Relaxed structures from a DFT study of these cases:
- WF6 adsorbed on a full inhibitor layer of acetic acid (bound by AcOH + OH* → C2H3O2* + H2O; 5.4 per nm²) on amorphous Al2O3 with 7.2 OH per nm²
- the reaction [C2H3O2]* + WF6 → F* + [C2H3O2]WF5* at a full inhibitor layer of acetic acid (bound by AcOH + OH* → C2H3O2* + H2O; 5.4 per nm²) on amorphous Al2O3 with 7.2 OH per nm²
- the reaction WF6 → WF5* + F* at a full inhibitor layer of acetic acid (bound by AcOH + OH* → C2H3O2* + H2O; 5.4 per nm²) on amorphous Al2O3 with 7.2 OH per nm²
- the reaction O-H* + WF6 → O-WF5* + HF at a full inhibitor layer of acetic acid (bound by AcOH + OH* → C2H3O2* + H2O; 5.4 per nm²) on amorphous Al2O3 with 7.2 OH per nm²
- WF6 adsorbed on a full inhibitor layer of acetic acid (bound by AcOH + OH* → C2H3O2* + H2O; 5.4 per nm²), less one molecule per cell, on amorphous Al2O3 with 7.2 OH per nm²
- the reaction [C2H3O2]* + WF6 → F* + [C2H3O2]WF5* at a full inhibitor layer of acetic acid (bound by AcOH + OH* → C2H3O2* + H2O; 5.4 per nm²), less one molecule per cell, on amorphous Al2O3 with 7.2 OH per nm²
- the reaction O-H* + WF6 → O-WF5* + HF at a full inhibitor layer of acetic acid (bound by AcOH + OH* → C2H3O2* + H2O; 5.4 per nm²), less one molecule per cell, on amorphous Al2O3 with 7.2 OH per nm²
- the reaction WF6 → WF5* + F* at a full inhibitor layer of acetic acid (bound by AcOH + OH* → C2H3O2* + H2O; 5.4 per nm²), less one molecule per cell, on amorphous Al2O3 with 7.2 OH per nm²

They can include metastable forms and reference structures, such as a clean host or a free molecule. Learned potentials proposed many of the starting structures, and made any amorphous part.

A slab (Al36C12F6H26O67W), relaxed in r2SCAN+rVV10 with the first 52 atoms held:
148
Lattice="10.3634 0 0 -0.0736 10.699 0 0 0 30" pbc="T T F"
H 0.559 4.656 6
H 9.607 0.713 6.199
H 5.632 10.403 6.731
O 0.467 5.129 6.829
O 9.748 10.666 6.761
H 9.216 6.821 7.071
O 5.081 10.394 7.52
H 5.85 3.325 7.611
H 1.074 0.032 7.696
O 8.667 6.339 7.703
O 9.895 2.857 7.856
O 7.309 9.059 7.923
O 7.394 1.112 8.008
O 5.21 2.731 8.013
O 2.407 3.369 8.13
Al 9.449 4.684 8.081
Al 1.776 5.05 8.104
O 2.843 6.349 8.106
Al 8.641 10.293 8.097
O 1.708 0.529 8.281
Al 1.059 2.227 8.485
Al 5.694 1.061 8.626
O 7.882 4.029 8.639
O 9.609 8.793 8.656
Al 8.473 2.212 8.85
Al 5.698 9.097 8.78
Al 8.071 7.672 8.858
O 3.776 9.044 9.201
Al 3.864 3.176 9.336
O 0.419 4.942 9.326
O 9.387 0.712 9.424
Al 3.141 7.388 9.432
O 4.031 1.361 9.509
O 6.329 7.542 9.528
Al 2.936 10.63 9.5
O 5.972 10.427 9.972
Al 6.879 4.149 10.114
O 0.801 2.328 10.245
O 5.134 4.168 10.174
Al 10.305 8.272 10.16
O 1.593 7.613 10.329
O 9.011 7.104 10.36
O 7.605 2.534 10.503
O 2.728 4.054 10.619
Al 0.226 0.58 10.739
O 4.096 6.629 10.674
Al 0.954 4.024 10.781
O 1.936 10.629 10.955
O 7.274 5.504 11.122
Al 5.875 6.843 11.183
O 9.971 9.604 11.252
Al 4.009 4.947 11.604
Al 5.917 10.148 11.632
Al 8.884 5.889 11.655
O 10.038 4.521 11.908
Al 8.082 1.909 12.088
Al 2.032 7.36 12.123
O 6.41 8.479 12.133
O 9.752 1.297 12.233
O 6.927 0.653 12.516
O 2.433 5.69 12.541
O 5.294 5.934 12.617
O 4.476 10.651 12.557
Al 2.599 10.5 12.672
O 4.432 3.657 12.887
O 0.419 7.567 12.88
Al 10.089 9.189 12.947
O 2.949 8.648 13.002
O 7.725 3.281 13.147
O 2.352 1.524 13.273
O 8.591 5.971 13.387
O 0.909 10.286 13.574
Al 0.476 1.303 13.7
Al 6.07 3.588 13.697
Al 9.473 4.326 13.785
Al 5.662 0.496 13.919
Al 6.963 8.534 13.867
O 8.754 8.613 13.96
Al 3.572 2.536 14.062
O 0.098 2.897 14.302
Al 2.091 5.44 14.267
Al 5.052 6.162 14.308
Al 9.672 6.972 14.449
O 5.376 2.115 14.453
O 0.389 5.514 14.565
O 5.484 7.847 14.627
Al 3.674 8.364 14.651
O 6.768 10.101 14.689
O 3.394 6.538 14.798
O 2.729 3.895 14.896
O 6.073 4.888 14.971
O 4.215 10.403 15.082
O 9.403 0.876 15.247
O 8.668 4.058 15.491
H 2.314 3.659 15.743
O 8.169 6.79 15.737
O 3.289 1.551 15.795
Al 8.025 10.582 15.807
Al 9.546 2.558 15.874
O 0.183 7.798 15.934
F 2.57 8.79 15.853
C 3.754 0.427 16.036
Al 7.483 5.177 16.032
H 8.181 7.488 16.417
O 6.99 0.911 16.833
C 0.892 7.574 16.928
O 0.607 2.543 17.009
O 1.605 6.489 17.031
O 8.2 9.248 16.995
F 4.096 5.032 17.177
C 3.702 10.652 17.447
O 8.451 2.456 17.453
O 1.872 4.187 17.575
H 4.169 9.68 17.555
C 7.413 1.791 17.658
O 6.851 5.098 17.69
F 3.768 7.332 17.745
H 0.5 9.483 17.767
H 2.678 10.621 17.818
C 1.044 3.286 17.926
H 4.31 0.708 18.024
C 0.853 8.508 18.087
C 8.229 9.533 18.293
W 2.929 5.792 18.394
H 5.767 2.697 18.616
O 8.852 5.481 18.598
H 1.831 8.588 18.557
C 7.652 5.264 18.717
H 6.656 8.134 18.705
O 8.763 10.534 18.733
H 0.162 8.095 18.826
C 6.6 2.039 18.881
C 7.573 8.508 19.164
H 6.201 1.1 19.258
C 0.612 3.094 19.332
H 8.256 7.662 19.272
H 0.128 2.127 19.435
F 3.487 4.306 19.414
H 10.252 3.889 19.541
F 1.413 5.909 19.468
H 7.205 2.523 19.642
F 3.697 6.578 19.898
H 1.449 3.215 20.016
H 6.07 4.615 20.04
C 6.967 5.229 20.056
H 7.374 8.925 20.148
H 6.652 6.246 20.304
H 7.66 4.898 20.827

A slab (Al36C10F6H24O66W), relaxed in r2SCAN+rVV10 with the first 52 atoms held:
143
Lattice="10.3634 0 0 -0.0736 10.699 0 0 0 27.5" pbc="T T F"
H 0.559 4.656 6
H 9.607 0.713 6.199
H 5.632 10.403 6.731
O 0.467 5.129 6.829
O 9.748 10.666 6.761
H 9.216 6.821 7.071
O 5.081 10.394 7.52
H 5.85 3.325 7.611
H 1.074 0.032 7.696
O 8.667 6.339 7.703
O 9.895 2.857 7.856
O 7.309 9.059 7.923
O 7.394 1.112 8.008
O 5.21 2.731 8.013
O 2.407 3.369 8.13
Al 9.449 4.684 8.081
Al 1.776 5.05 8.104
O 2.843 6.349 8.106
Al 8.641 10.293 8.097
O 1.708 0.529 8.281
Al 1.059 2.227 8.485
Al 5.694 1.061 8.626
O 7.882 4.029 8.639
O 9.609 8.793 8.656
Al 8.473 2.212 8.85
Al 5.698 9.097 8.78
Al 8.071 7.672 8.858
O 3.776 9.044 9.201
Al 3.864 3.176 9.336
O 0.419 4.942 9.326
O 9.387 0.712 9.424
Al 3.141 7.388 9.432
O 4.031 1.361 9.509
O 6.329 7.542 9.528
Al 2.936 10.63 9.5
O 5.972 10.427 9.972
Al 6.879 4.149 10.114
O 0.801 2.328 10.245
O 5.134 4.168 10.174
Al 10.305 8.272 10.16
O 1.593 7.613 10.329
O 9.011 7.104 10.36
O 7.605 2.534 10.503
O 2.728 4.054 10.619
Al 0.226 0.58 10.739
O 4.096 6.629 10.674
Al 0.954 4.024 10.781
O 1.936 10.629 10.955
O 7.274 5.504 11.122
Al 5.875 6.843 11.183
O 9.971 9.604 11.252
Al 4.009 4.947 11.604
Al 5.894 10.168 11.637
Al 8.894 5.898 11.671
O 10.038 4.5 11.926
Al 8.069 1.858 12.107
Al 1.972 7.301 12.099
O 6.369 8.487 12.129
O 9.757 1.266 12.298
O 2.428 5.66 12.548
O 4.407 10.593 12.505
O 6.835 0.682 12.56
O 5.276 5.947 12.625
O 0.295 7.479 12.736
Al 2.566 10.4 12.668
O 4.532 3.641 12.811
Al 10.042 9.144 12.916
O 2.874 8.529 13.024
O 2.346 1.442 13.219
O 7.715 3.202 13.221
O 8.563 5.9 13.408
O 0.899 10.178 13.564
Al 3.511 2.586 13.77
Al 6.066 3.459 13.791
Al 9.463 4.286 13.795
Al 0.493 1.175 13.874
Al 6.899 8.539 13.857
O 8.682 8.6 13.906
Al 5.421 0.375 14.007
Al 2.091 5.404 14.271
Al 5.085 6.118 14.318
O 0.187 2.882 14.361
Al 9.653 6.965 14.4
O 5.109 2.034 14.512
O 0.388 5.516 14.578
H 1.519 3.326 14.676
O 2.496 3.72 14.706
O 5.471 7.796 14.654
Al 3.621 8.313 14.68
O 6.662 10.094 14.704
O 3.419 6.417 14.871
O 6.084 4.822 15.024
O 4.005 10.126 14.954
O 9.345 0.889 15.219
H 3.29 10.59 15.429
O 8.695 3.991 15.514
O 0.385 8.005 15.495
O 1.724 0.946 15.69
O 8.237 6.779 15.718
Al 7.959 10.593 15.76
Al 9.595 2.532 15.965
Al 7.555 5.167 16.036
O 2.457 8.517 16.102
H 8.253 7.492 16.383
C 1.228 8.335 16.362
O 7.011 0.95 16.837
C 1.637 1.556 16.783
O 8.175 9.241 16.907
O 0.718 2.405 17.041
F 1.902 5.678 17.258
H 3.656 1.449 17.444
F 3.917 4.019 17.399
O 8.558 2.369 17.555
C 7.471 1.764 17.708
F 4.349 6.566 17.69
C 2.656 1.258 17.841
O 7.106 5.068 17.764
C 0.78 8.567 17.765
H 0.197 9.49 17.801
H 2.601 0.192 18.072
H 0.118 7.756 18.076
O 9.225 5.641 18.188
C 7.92 9.382 18.212
H 6.864 7.494 18.268
H 1.628 8.648 18.439
H 5.878 8.927 18.409
W 3.226 5.338 18.478
C 8.13 5.28 18.587
H 2.485 1.84 18.742
C 6.83 8.484 18.72
H 6.143 2.981 18.787
C 6.644 2.019 18.92
O 8.488 10.201 18.902
H 5.904 1.234 19.05
F 2.128 4.138 19.33
F 2.609 6.68 19.578
F 4.522 4.949 19.735
H 7.287 2.088 19.793
H 6.855 8.419 19.805
C 7.863 5.055 20.048
H 6.811 4.909 20.27
H 8.429 4.173 20.355
H 8.261 5.898 20.612

A slab (Al36C10F6H24O66W), relaxed in r2SCAN+rVV10 with the first 52 atoms held:
143
Lattice="10.3634 0 0 -0.0736 10.699 0 0 0 27.5" pbc="T T F"
H 0.559 4.656 6
H 9.607 0.713 6.199
H 5.632 10.403 6.731
O 0.467 5.129 6.829
O 9.748 10.666 6.761
H 9.216 6.821 7.071
O 5.081 10.394 7.52
H 5.85 3.325 7.611
H 1.074 0.032 7.696
O 8.667 6.339 7.703
O 9.895 2.857 7.856
O 7.309 9.059 7.923
O 7.394 1.112 8.008
O 5.21 2.731 8.013
O 2.407 3.369 8.13
Al 9.449 4.684 8.081
Al 1.776 5.05 8.104
O 2.843 6.349 8.106
Al 8.641 10.293 8.097
O 1.708 0.529 8.281
Al 1.059 2.227 8.485
Al 5.694 1.061 8.626
O 7.882 4.029 8.639
O 9.609 8.793 8.656
Al 8.473 2.212 8.85
Al 5.698 9.097 8.78
Al 8.071 7.672 8.858
O 3.776 9.044 9.201
Al 3.864 3.176 9.336
O 0.419 4.942 9.326
O 9.387 0.712 9.424
Al 3.141 7.388 9.432
O 4.031 1.361 9.509
O 6.329 7.542 9.528
Al 2.936 10.63 9.5
O 5.972 10.427 9.972
Al 6.879 4.149 10.114
O 0.801 2.328 10.245
O 5.134 4.168 10.174
Al 10.305 8.272 10.16
O 1.593 7.613 10.329
O 9.011 7.104 10.36
O 7.605 2.534 10.503
O 2.728 4.054 10.619
Al 0.226 0.58 10.739
O 4.096 6.629 10.674
Al 0.954 4.024 10.781
O 1.936 10.629 10.955
O 7.274 5.504 11.122
Al 5.875 6.843 11.183
O 9.971 9.604 11.252
Al 4.009 4.947 11.604
Al 5.894 10.169 11.636
Al 8.893 5.902 11.673
O 10.038 4.504 11.927
Al 8.071 1.858 12.106
Al 1.971 7.3 12.098
O 6.37 8.486 12.125
O 9.758 1.267 12.298
O 2.429 5.659 12.549
O 4.409 10.592 12.506
O 6.838 0.68 12.562
O 5.276 5.946 12.622
O 0.296 7.478 12.737
Al 2.565 10.4 12.67
O 4.529 3.641 12.813
Al 10.041 9.14 12.916
O 2.877 8.528 13.022
O 2.346 1.438 13.229
O 7.716 3.203 13.218
O 8.562 5.908 13.411
O 0.896 10.176 13.563
Al 3.511 2.584 13.774
Al 6.067 3.455 13.788
Al 9.461 4.29 13.794
Al 6.902 8.532 13.849
Al 0.485 1.174 13.878
O 8.685 8.591 13.916
Al 5.425 0.372 14.007
Al 2.094 5.4 14.271
Al 5.086 6.11 14.316
O 0.181 2.884 14.363
Al 9.653 6.962 14.412
O 5.112 2.031 14.508
O 0.392 5.519 14.579
O 5.478 7.787 14.649
H 1.513 3.322 14.679
O 2.492 3.714 14.708
Al 3.632 8.308 14.671
O 6.665 10.08 14.701
O 3.423 6.412 14.873
O 6.083 4.816 15.017
O 4.01 10.122 14.952
O 9.329 0.894 15.207
H 3.3 10.583 15.433
O 8.692 4.008 15.504
O 0.392 8.003 15.509
O 1.692 0.926 15.698
O 8.26 6.763 15.756
Al 7.953 10.593 15.758
Al 9.568 2.537 15.959
Al 7.541 5.16 16.049
O 2.474 8.508 16.093
H 8.241 7.49 16.405
C 1.254 8.3 16.368
O 6.978 0.946 16.801
C 1.568 1.497 16.806
O 8.191 9.243 16.923
O 0.666 2.368 17.053
F 3.966 4.052 17.318
F 1.879 5.618 17.27
O 8.478 2.418 17.513
C 7.419 1.772 17.671
O 6.998 5.076 17.75
H 2.841 0.112 17.807
H 3.425 1.773 17.787
F 4.257 6.596 17.847
C 0.845 8.471 17.793
C 2.533 1.153 17.902
H 0.345 9.437 17.894
H 0.139 7.687 18.07
C 8.23 9.489 18.228
O 9.123 5.485 18.3
H 1.712 8.459 18.449
W 3.194 5.239 18.491
C 7.972 5.255 18.634
H 6.796 7.922 18.59
O 8.742 10.489 18.693
H 6.022 2.905 18.762
H 2.095 1.344 18.879
C 6.591 1.982 18.892
H 5.905 1.151 19.032
C 7.631 8.418 19.085
F 2.156 3.913 19.217
H 8.407 7.673 19.272
F 4.492 4.815 19.735
F 2.47 6.438 19.688
H 7.243 2.092 19.755
H 7.327 8.837 20.042
C 7.544 5.202 20.073
H 7.04 4.264 20.294
H 6.817 5.993 20.264
H 8.409 5.326 20.718

A slab (Al36C10F6H24O66W), relaxed in r2SCAN+rVV10 with the first 52 atoms held:
143
Lattice="10.3634 0 0 -0.0736 10.699 0 0 0 27.5" pbc="T T F"
H 0.559 4.656 6
H 9.607 0.713 6.199
H 5.632 10.403 6.731
O 0.467 5.129 6.829
O 9.748 10.666 6.761
H 9.216 6.821 7.071
O 5.081 10.394 7.52
H 5.85 3.325 7.611
H 1.074 0.032 7.696
O 8.667 6.339 7.703
O 9.895 2.857 7.856
O 7.309 9.059 7.923
O 7.394 1.112 8.008
O 5.21 2.731 8.013
O 2.407 3.369 8.13
Al 9.449 4.684 8.081
Al 1.776 5.05 8.104
O 2.843 6.349 8.106
Al 8.641 10.293 8.097
O 1.708 0.529 8.281
Al 1.059 2.227 8.485
Al 5.694 1.061 8.626
O 7.882 4.029 8.639
O 9.609 8.793 8.656
Al 8.473 2.212 8.85
Al 5.698 9.097 8.78
Al 8.071 7.672 8.858
O 3.776 9.044 9.201
Al 3.864 3.176 9.336
O 0.419 4.942 9.326
O 9.387 0.712 9.424
Al 3.141 7.388 9.432
O 4.031 1.361 9.509
O 6.329 7.542 9.528
Al 2.936 10.63 9.5
O 5.972 10.427 9.972
Al 6.879 4.149 10.114
O 0.801 2.328 10.245
O 5.134 4.168 10.174
Al 10.305 8.272 10.16
O 1.593 7.613 10.329
O 9.011 7.104 10.36
O 7.605 2.534 10.503
O 2.728 4.054 10.619
Al 0.226 0.58 10.739
O 4.096 6.629 10.674
Al 0.954 4.024 10.781
O 1.936 10.629 10.955
O 7.274 5.504 11.122
Al 5.875 6.843 11.183
O 9.971 9.604 11.252
Al 4.009 4.947 11.604
Al 5.894 10.169 11.637
Al 8.894 5.899 11.672
O 10.038 4.5 11.927
Al 8.071 1.859 12.106
Al 1.971 7.3 12.1
O 6.369 8.486 12.129
O 9.759 1.268 12.297
O 4.407 10.591 12.506
O 6.835 0.684 12.559
O 2.43 5.66 12.551
O 5.275 5.949 12.626
O 0.294 7.478 12.736
Al 2.565 10.398 12.667
O 4.534 3.64 12.81
Al 10.041 9.142 12.916
O 2.875 8.527 13.028
O 2.348 1.44 13.218
O 7.72 3.202 13.224
O 8.563 5.902 13.41
O 0.899 10.177 13.56
Al 3.512 2.586 13.768
Al 6.069 3.457 13.79
Al 9.463 4.287 13.797
Al 0.491 1.175 13.868
Al 6.898 8.535 13.855
O 8.682 8.602 13.913
Al 5.419 0.373 14.007
Al 2.094 5.401 14.275
Al 5.086 6.114 14.32
O 0.191 2.884 14.361
Al 9.656 6.962 14.404
O 5.11 2.033 14.512
O 0.39 5.514 14.578
H 1.515 3.323 14.671
O 2.497 3.716 14.705
O 5.474 7.791 14.66
Al 3.621 8.309 14.685
O 6.66 10.09 14.7
O 3.421 6.414 14.879
O 6.09 4.819 15.019
O 4.009 10.122 14.962
O 9.348 0.891 15.203
H 3.287 10.588 15.422
O 8.698 3.991 15.523
O 0.392 8.002 15.496
O 1.72 0.929 15.682
O 8.259 6.769 15.732
Al 7.971 10.583 15.739
Al 9.6 2.529 15.964
Al 7.554 5.164 16.044
O 2.46 8.516 16.11
H 8.279 7.49 16.388
C 1.232 8.323 16.37
O 7.02 0.933 16.83
C 1.631 1.525 16.781
O 8.224 9.255 16.896
O 0.72 2.384 17.04
F 1.837 5.609 17.267
F 3.943 4.077 17.363
H 3.6 1.663 17.544
O 8.563 2.354 17.549
C 7.476 1.751 17.7
C 2.647 1.214 17.838
O 7.03 5.121 17.751
F 4.196 6.636 17.799
C 0.785 8.526 17.779
H 0.178 9.432 17.833
H 2.8 0.135 17.874
H 5.743 9.08 17.928
H 6.616 7.579 18.087
H 0.141 7.698 18.082
C 7.815 9.37 18.169
O 9.143 5.636 18.259
H 1.635 8.617 18.449
W 3.157 5.29 18.499
C 6.564 8.598 18.469
C 8.003 5.395 18.618
H 2.348 1.595 18.81
H 6.163 2.983 18.782
C 6.65 2.012 18.911
H 5.9 1.238 19.042
O 8.387 10.071 18.974
F 2.136 3.978 19.276
H 6.353 8.6 19.536
F 4.472 4.926 19.742
F 2.427 6.52 19.657
H 7.3 2.066 19.783
C 7.585 5.407 20.059
H 6.725 6.061 20.199
H 7.272 4.408 20.362
H 8.416 5.734 20.678

A slab (Al36C10H24O66), relaxed in r2SCAN+rVV10 with the first 52 atoms held:
136
Lattice="10.3634 0 0 -0.0736 10.699 0 0 0 27.5" pbc="T T F"
H 0.559 4.656 6
H 9.607 0.713 6.199
H 5.632 10.403 6.731
O 0.467 5.129 6.829
O 9.748 10.666 6.761
H 9.216 6.821 7.071
O 5.081 10.394 7.52
H 5.85 3.325 7.611
H 1.074 0.032 7.696
O 8.667 6.339 7.703
O 9.895 2.857 7.856
O 7.309 9.059 7.923
O 7.394 1.112 8.008
O 5.21 2.731 8.013
O 2.407 3.369 8.13
Al 9.449 4.684 8.081
Al 1.776 5.05 8.104
O 2.843 6.349 8.106
Al 8.641 10.293 8.097
O 1.708 0.529 8.281
Al 1.059 2.227 8.485
Al 5.694 1.061 8.626
O 7.882 4.029 8.639
O 9.609 8.793 8.656
Al 8.473 2.212 8.85
Al 5.698 9.097 8.78
Al 8.071 7.672 8.858
O 3.776 9.044 9.201
Al 3.864 3.176 9.336
O 0.419 4.942 9.326
O 9.387 0.712 9.424
Al 3.141 7.388 9.432
O 4.031 1.361 9.509
O 6.329 7.542 9.528
Al 2.936 10.63 9.5
O 5.972 10.427 9.972
Al 6.879 4.149 10.114
O 0.801 2.328 10.245
O 5.134 4.168 10.174
Al 10.305 8.272 10.16
O 1.593 7.613 10.329
O 9.011 7.104 10.36
O 7.605 2.534 10.503
O 2.728 4.054 10.619
Al 0.226 0.58 10.739
O 4.096 6.629 10.674
Al 0.954 4.024 10.781
O 1.936 10.629 10.955
O 7.274 5.504 11.122
Al 5.875 6.843 11.183
O 9.971 9.604 11.252
Al 4.009 4.947 11.604
Al 5.891 10.167 11.637
Al 8.893 5.905 11.685
O 10.041 4.506 11.931
Al 8.065 1.857 12.1
Al 1.975 7.301 12.1
O 6.371 8.489 12.135
O 9.752 1.269 12.283
O 4.407 10.593 12.508
O 6.836 0.681 12.557
O 2.435 5.662 12.551
O 5.272 5.945 12.621
O 0.298 7.469 12.738
Al 2.564 10.396 12.672
O 4.532 3.623 12.787
Al 10.044 9.129 12.919
O 2.875 8.53 13.03
O 2.333 1.436 13.217
O 7.722 3.199 13.217
O 8.566 5.896 13.433
O 0.893 10.178 13.568
Al 0.47 1.178 13.828
Al 3.511 2.575 13.757
Al 6.063 3.445 13.761
Al 9.475 4.281 13.801
Al 6.907 8.552 13.864
O 8.687 8.58 13.917
Al 5.423 0.372 14.01
O 0.213 2.883 14.338
Al 2.106 5.405 14.274
Al 5.084 6.119 14.312
Al 9.664 6.959 14.433
O 5.108 2.032 14.501
H 1.533 3.328 14.647
O 0.403 5.507 14.594
O 2.514 3.721 14.689
O 5.488 7.791 14.659
Al 3.623 8.318 14.691
O 6.677 10.108 14.709
O 3.426 6.424 14.878
O 6.084 4.807 14.979
O 4.016 10.128 14.96
O 9.397 0.89 15.186
O 8.707 3.947 15.534
O 0.411 7.993 15.514
H 3.323 10.606 15.46
Al 7.991 10.621 15.746
O 1.878 1.014 15.791
O 8.336 6.701 15.791
Al 9.661 2.515 15.968
Al 7.538 5.12 15.994
O 2.476 8.52 16.116
C 1.255 8.31 16.39
H 8.508 7.13 16.648
O 7.053 1.042 16.793
C 1.82 1.801 16.76
O 8.28 9.375 16.944
O 0.805 2.549 16.991
H 3.904 1.647 17.233
H 6.241 7.873 17.4
O 8.693 2.302 17.587
C 7.564 1.769 17.713
C 2.963 1.894 17.726
O 6.941 5.085 17.665
H 5.579 9.469 17.666
C 0.823 8.486 17.805
H 0.204 9.384 17.873
H 0.177 7.662 18.111
C 6.272 8.727 18.076
C 7.639 9.36 18.119
H 3.008 2.887 18.169
H 2.793 1.172 18.529
O 8.45 6.503 18.524
H 1.683 8.574 18.463
C 7.491 5.757 18.661
H 6.129 2.881 18.757
C 6.762 2.009 18.943
H 5.948 8.451 19.077
O 8.101 9.867 19.116
H 6.135 1.149 19.162
H 7.422 2.224 19.779
H 5.751 5.495 19.888
C 6.835 5.543 19.994
H 7.167 4.585 20.398
H 7.126 6.332 20.681

A slab (Al36C10H24O66), relaxed in r2SCAN+rVV10 with the first 52 atoms held:
136
Lattice="10.3634 0 0 -0.0736 10.699 0 0 0 27.5" pbc="T T F"
H 0.559 4.656 6
H 9.607 0.713 6.199
H 5.632 10.403 6.731
O 0.467 5.129 6.829
O 9.748 10.666 6.761
H 9.216 6.821 7.071
O 5.081 10.394 7.52
H 5.85 3.325 7.611
H 1.074 0.032 7.696
O 8.667 6.339 7.703
O 9.895 2.857 7.856
O 7.309 9.059 7.923
O 7.394 1.112 8.008
O 5.21 2.731 8.013
O 2.407 3.369 8.13
Al 9.449 4.684 8.081
Al 1.776 5.05 8.104
O 2.843 6.349 8.106
Al 8.641 10.293 8.097
O 1.708 0.529 8.281
Al 1.059 2.227 8.485
Al 5.694 1.061 8.626
O 7.882 4.029 8.639
O 9.609 8.793 8.656
Al 8.473 2.212 8.85
Al 5.698 9.097 8.78
Al 8.071 7.672 8.858
O 3.776 9.044 9.201
Al 3.864 3.176 9.336
O 0.419 4.942 9.326
O 9.387 0.712 9.424
Al 3.141 7.388 9.432
O 4.031 1.361 9.509
O 6.329 7.542 9.528
Al 2.936 10.63 9.5
O 5.972 10.427 9.972
Al 6.879 4.149 10.114
O 0.801 2.328 10.245
O 5.134 4.168 10.174
Al 10.305 8.272 10.16
O 1.593 7.613 10.329
O 9.011 7.104 10.36
O 7.605 2.534 10.503
O 2.728 4.054 10.619
Al 0.226 0.58 10.739
O 4.096 6.629 10.674
Al 0.954 4.024 10.781
O 1.936 10.629 10.955
O 7.274 5.504 11.122
Al 5.875 6.843 11.183
O 9.971 9.604 11.252
Al 4.009 4.947 11.604
Al 5.871 10.166 11.633
Al 8.894 5.908 11.678
O 10.034 4.519 11.905
Al 8.045 1.865 12.086
Al 1.996 7.295 12.109
O 6.397 8.51 12.127
O 9.717 1.264 12.232
O 4.413 10.61 12.547
O 6.842 0.662 12.559
O 2.447 5.642 12.559
O 5.27 5.945 12.624
O 0.321 7.465 12.733
Al 2.561 10.416 12.703
O 4.511 3.61 12.793
Al 10.062 9.112 12.921
O 2.88 8.558 13.037
O 7.71 3.205 13.184
O 2.345 1.426 13.391
O 8.593 5.913 13.427
O 0.869 10.225 13.537
Al 0.405 1.231 13.728
Al 6.072 3.472 13.747
Al 3.552 2.577 13.837
Al 9.47 4.288 13.78
Al 6.946 8.603 13.853
Al 5.529 0.4 14.006
O 8.723 8.559 13.958
O 0.152 2.899 14.214
Al 2.146 5.371 14.286
Al 5.125 6.141 14.334
Al 9.708 6.926 14.449
O 5.176 2.04 14.516
O 0.45 5.498 14.6
O 5.534 7.828 14.609
Al 3.683 8.33 14.668
O 3.446 6.467 14.844
O 6.799 10.16 14.761
O 2.748 3.783 14.874
O 6.116 4.808 14.943
O 4.123 10.139 14.959
O 9.556 0.892 15.243
O 0.556 8.017 15.408
O 8.712 3.991 15.513
H 2.093 3.441 15.558
Al 8.148 10.612 15.803
Al 9.788 2.616 15.892
O 8.506 6.634 15.912
H 3.949 10.374 15.876
Al 7.514 5.14 16.048
O 2.568 8.539 16.138
H 8.258 7.471 16.35
C 1.426 8.001 16.31
O 1.056 2.877 16.66
O 8.374 9.162 16.849
O 7.348 0.964 17.002
O 5.98 6.416 17.11
O 8.969 2.374 17.574
H 0.183 6.88 17.638
C 1.172 7.327 17.617
O 7.013 4.603 17.734
C 7.912 1.758 17.834
C 1.652 2.961 17.846
H 1.926 6.546 17.75
C 6.103 5.504 17.95
O 2.454 3.848 18.076
C 8.738 9.264 18.12
H 1.154 0.927 18.36
H 1.292 8.046 18.43
O 9.368 10.212 18.549
H 8.51 7.166 18.557
C 1.315 1.89 18.842
H 4.388 4.74 18.89
H 6.194 2.061 19.035
C 8.262 8.134 18.991
H 7.171 8.18 19.046
C 7.265 1.918 19.167
C 5.236 5.383 19.152
H 0.37 2.144 19.324
H 4.84 6.357 19.433
H 2.095 1.834 19.597
H 7.421 0.991 19.722
H 7.699 2.754 19.706
H 5.775 4.924 19.978
H 8.691 8.222 19.985
